Relaxed point defects in Nb3Al2C (P4132)

Each is one defect in a periodic cell, named by the atoms that it adds and removes. Nearby atoms may have rearranged, and its site needn't be the most stable one. Unless it was free, the lattice is the bulk crystal's, which may come from another functional.

One interstitial C atom (Al32C17Nb48), relaxed in r2SCAN with the lattice free:
97
Lattice="-7.1332 -7.0845 -7.098 -7.1198 -7.0857 7.0857 -7.1332 7.098 7.0845" pbc="T T T"
Nb -8.574 -7.421 -4.439
Nb -6.244 -5.63 -3.872
Nb -9.804 -5.012 -3.262
C -8.027 -6.214 -2.683
Nb -5.069 -3.228 -2.685
Nb -7.467 -4.446 -1.471
Al -11.959 -5.823 -1.294
C -13.364 -9.731 -0.896
Nb -9.232 -6.783 -0.908
C -13.289 -2.677 -0.929
C -6.319 -2.679 -0.927
Al -10.177 -4.048 -0.519
Nb -11.57 -8.543 -0.334
Nb -11.567 -1.447 -0.328
Nb -4.655 -1.427 -0.33
C -2.671 -1.927 -0.164
Nb -8.041 -2.078 0.303
Al -13.745 -6.584 0.477
Nb -12.786 -10.939 0.871
C -9.786 -7.976 0.877
Nb -12.742 -3.888 0.871
Nb -5.693 -3.865 0.881
C -9.804 -0.869 0.881
C -2.671 -0.888 0.875
Al -15.507 -4.809 1.244
Al -8.411 -4.821 1.264
Nb -11.001 -6.207 1.447
Nb -3.901 0.895 1.427
Nb -11.008 0.906 1.455
Nb -10.375 -9.744 2.071
Nb -10.366 -2.652 2.081
Nb -3.237 -2.711 2.058
Al -12.984 -8.359 2.251
Al -12.947 -1.258 2.276
Al -5.868 -1.264 2.269
Nb -15.727 -7.389 2.629
Nb -8.599 -7.414 2.682
C -11.57 -4.431 2.658
C -4.473 -4.423 2.663
Nb -8.6 -0.294 2.656
C -11.59 2.666 2.657
Al -14.769 -10.129 3.012
Al -14.746 -3.035 3.033
Al -7.639 -3.038 3.035
Nb -13.364 -5.626 3.21
Nb -6.231 -5.632 3.217
Nb -6.231 1.462 3.218
Nb -16.931 -4.981 3.835
Nb -9.797 -5 3.854
Nb -9.804 2.134 3.883
Al -11.222 -7.591 4.027
Al -11.188 -0.485 4.044
Al -4.064 -0.514 4.028
C -15.159 -6.178 4.404
C -7.989 -6.186 4.426
Nb -12.149 -3.223 4.426
Nb -5.023 -3.226 4.431
C -8.018 0.907 4.416
Nb -5.008 3.864 4.402
Al -16.552 -9.355 4.788
Al -16.545 -2.267 4.784
Al -9.413 -2.264 4.805
Nb -13.987 -7.964 4.948
Nb -13.941 -0.872 4.987
Nb -6.809 -0.88 4.995
Nb -14.579 -4.41 5.613
Nb -7.438 -4.418 5.623
Nb -7.407 2.65 5.62
Al -19.089 -5.801 5.798
Al -11.982 -5.802 5.8
Al -11.977 1.287 5.81
Nb -9.225 -6.791 6.138
Nb -16.363 -6.754 6.184
C -13.364 -2.647 6.188
Nb -9.22 0.32 6.19
Al -10.184 -4.051 6.569
Al -17.315 -4.031 6.571
Al -10.196 3.054 6.577
Nb -11.583 -1.448 6.759
Nb -15.145 -2.077 7.388
Nb -8.025 -2.085 7.39
Nb -7.82 5.005 7.421
Al -20.86 -6.567 7.571
Al -13.781 -6.559 7.578
Al -13.757 0.509 7.577
Nb -12.787 -3.848 7.964
C -9.809 -0.874 7.958
Al -8.398 -4.821 8.335
Al -15.541 -4.791 8.35
Nb -10.996 0.931 8.519
Nb -10.363 -2.659 9.151
Al -12.971 -1.258 9.345
C -11.568 -4.434 9.719
Al -14.751 -3.025 10.123
Al -11.184 -0.487 11.113
Al -16.533 -2.259 11.89
Nb -13.902 -0.87 12.068
